Relaxed surfaces of Ga2Se3 (Cmc21)

Miller indices refer to the conventional cell with roughly a = 3.8 Å, b = 19.9 Å, c = 6.3 Å. A slab's termination, or an adsorbate's site, needn't be the most stable one. Unless it was free, the lattice is the bulk crystal's, which may come from another functional.

A (130) slab (16 Ga and 24 Se atoms), relaxed in r2SCAN+rVV10:
40
Lattice="6.3638 0 0 0 11.5553 0 0 0 25.144" pbc="T T F"
Se 4.045 5.773 6.785
Se 3.92 9.664 6.938
Se 4.002 1.818 6.964
Ga 6.077 9.731 7.646
Ga 6.163 2.044 7.707
Se 0.825 4.085 7.672
Ga 3.172 3.855 7.869
Ga 3.344 7.599 8.004
Se 0.786 7.628 8.112
Se 1.046 0.015 8.23
Se 4.143 3.838 10.222
Ga 0.034 7.738 10.428
Se 3.95 7.817 10.426
Se 4.026 11.408 10.421
Ga 6.346 0.068 10.625
Ga 3.163 1.848 11.294
Se 0.83 2.123 11.316
Se 0.784 5.641 11.412
Ga 3.26 5.704 11.389
Se 1.013 9.601 11.572
Se 4.195 1.955 13.572
Se 3.966 5.914 13.732
Ga 0.079 5.851 13.755
Se 4.012 9.432 13.828
Ga 6.345 9.707 13.85
Ga 3.164 11.487 14.519
Se 0.844 0.148 14.723
Se 0.768 3.738 14.718
Ga 3.216 3.818 14.716
Se 0.961 7.718 14.922
Se 4.228 11.54 16.914
Se 3.968 3.928 17.032
Ga 0.162 3.956 17.14
Ga 6.354 7.701 17.275
Ga 2.981 9.511 17.437
Ga 2.895 1.824 17.498
Se 4.007 7.47 17.472
Se 0.738 1.892 18.206
Se 0.82 9.738 18.18
Se 0.863 5.782 18.359

A (110) slab (12 Ga and 18 Se atoms), relaxed in r2SCAN+rVV10 with the first 10 atoms held:
30
Lattice="6.3638 0 0 0 10.2045 0 0 0 24.4257" pbc="T T F"
Se 4.164 2.119 10.735
Se 0.75 4.249 11.143
Ga 3.229 4.257 11.144
Se 3.976 8.632 11.981
Ga 6.292 8.924 12.037
Ga 3.11 0.56 12.389
Se 0.794 0.852 12.445
Ga 0.047 5.228 13.281
Se 3.932 5.236 13.283
Se 0.982 7.365 13.69
Se 4.175 2.95 6.883
Se 0.792 5.283 7.268
Ga 2.962 4.666 7.751
Se 4.08 9.395 8.033
Se 0.898 1.567 8.212
Ga 3.25 1.375 8.466
Ga 6.243 9.786 8.7
Ga 0.057 5.887 9.429
Se 3.942 5.986 9.565
Se 1.004 8.071 9.965
Se 4.186 1.413 14.461
Se 0.76 3.498 14.861
Ga 3.239 3.597 14.997
Ga 3.061 9.903 15.725
Ga 0.068 8.109 15.96
Se 4.08 7.918 16.213
Se 0.898 0.09 16.392
Ga 6.144 4.819 16.675
Se 3.974 4.201 17.158
Se 0.993 6.534 17.543

A (100) slab (24 Ga and 36 Se atoms), relaxed in r2SCAN+rVV10 with the first 20 atoms held:
60
Lattice="6.3638 0 0 0 20.0457 0 0 0 23.5241" pbc="T T F"
Se 4.164 2.157 10.804
Se 0.75 4.326 10.804
Ga 3.229 4.334 10.804
Se 3.976 8.789 10.804
Ga 6.292 9.086 10.804
Ga 3.11 10.96 10.804
Se 0.794 11.257 10.804
Ga 0.047 15.712 10.804
Se 3.932 15.72 10.804
Se 0.982 17.888 10.804
Ga 3.11 0.937 12.72
Se 0.794 1.234 12.72
Ga 0.047 5.689 12.72
Se 3.932 5.697 12.72
Se 0.982 7.866 12.72
Se 4.164 12.18 12.72
Se 0.75 14.349 12.72
Ga 3.229 14.357 12.72
Se 3.976 18.812 12.72
Ga 6.292 19.109 12.72
Se 3.975 8.887 6.54
Se 0.794 11.159 6.54
Se 0.782 4.63 6.769
Se 3.964 15.416 6.769
Se 4.21 2.231 6.889
Se 1.028 17.815 6.889
Ga 2.933 4.031 7.376
Ga 6.098 9.283 7.398
Ga 2.916 10.763 7.398
Ga 6.115 16.015 7.376
Ga 3.211 0.954 8.702
Se 0.876 1.224 8.738
Se 4.058 18.822 8.738
Ga 0.029 19.092 8.702
Ga 0.014 5.544 8.799
Ga 3.196 14.502 8.799
Se 3.915 5.717 8.903
Se 0.931 7.856 8.868
Se 4.113 12.189 8.868
Se 0.733 14.328 8.903
Se 0.733 4.306 14.621
Se 3.915 15.74 14.621
Se 4.113 2.167 14.657
Ga 3.196 4.479 14.725
Ga 0.014 15.567 14.725
Se 0.931 17.879 14.657
Se 4.058 8.799 14.786
Ga 0.029 9.069 14.822
Ga 3.211 10.977 14.822
Se 0.876 11.247 14.786
Ga 2.916 0.74 16.126
Ga 6.115 5.992 16.148
Ga 2.933 14.054 16.148
Ga 6.098 19.306 16.126
Se 1.028 7.792 16.635
Se 4.21 12.254 16.635
Se 3.964 5.393 16.755
Se 0.782 14.652 16.755
Se 0.794 1.136 16.984
Se 3.975 18.91 16.984

A (151) slab (20 Ga and 30 Se atoms), relaxed in r2SCAN+rVV10 with the first 16 atoms held:
50
Lattice="7.4293 0 0 -2.4838 12.9559 0 0 0 26.132" pbc="T T F"
Se 2.862 10.404 11.344
Se 2.819 0.091 11.541
Ga 1.271 8.54 11.47
Se 6.373 0.866 12.051
Se 3.648 3.816 12.345
Ga 4.985 9.588 12.329
Se 0.093 4.469 13.005
Se 4.599 7.263 13.016
Ga 5.632 2.829 13.081
Ga 0.928 0.339 13.164
Se 0.884 8.324 13.885
Ga -0.707 6.459 14.01
Se -1.643 10.966 14.081
Se 1.911 11.741 14.591
Se 1.669 1.736 14.885
Ga 3.007 7.507 14.869
Se 2.99 5.108 6.91
Ga 2.902 1.207 7.193
Se -0.329 7.058 7.625
Se 3.628 8.692 7.635
Se 1.089 11.563 8
Ga 2.069 7.003 8.115
Ga 4.541 4.394 8.409
Se 4.835 12.384 8.718
Ga 3.196 10.666 8.846
Se 4.818 2.143 8.974
Se 0.959 2.897 9.489
Se 5.979 6.091 9.503
Ga -0.571 11.696 9.697
Se -0.839 9.343 10.536
Ga 2.976 2.346 10.616
Ga 0.397 4.855 10.586
Se 2.17 6.524 10.554
Ga 3.786 0.891 15.433
Se 5.617 2.495 15.526
Se 2.638 5.215 15.55
Ga 3.924 11.3 15.656
Se -1.025 6.26 16.411
Ga 4.757 4.477 16.61
Se 3.747 8.967 16.635
Ga 1.093 5.376 17.482
Ga -0.634 11.998 17.508
Se 4.566 12.576 17.546
Ga 1.697 8.746 17.857
Se -0.381 9.716 17.861
Se 3.659 0.467 18.047
Se 0.582 3.204 18.313
Ga 2.79 2.655 18.467
Se 4.537 4.096 18.93
Se 1.703 6.869 19.2
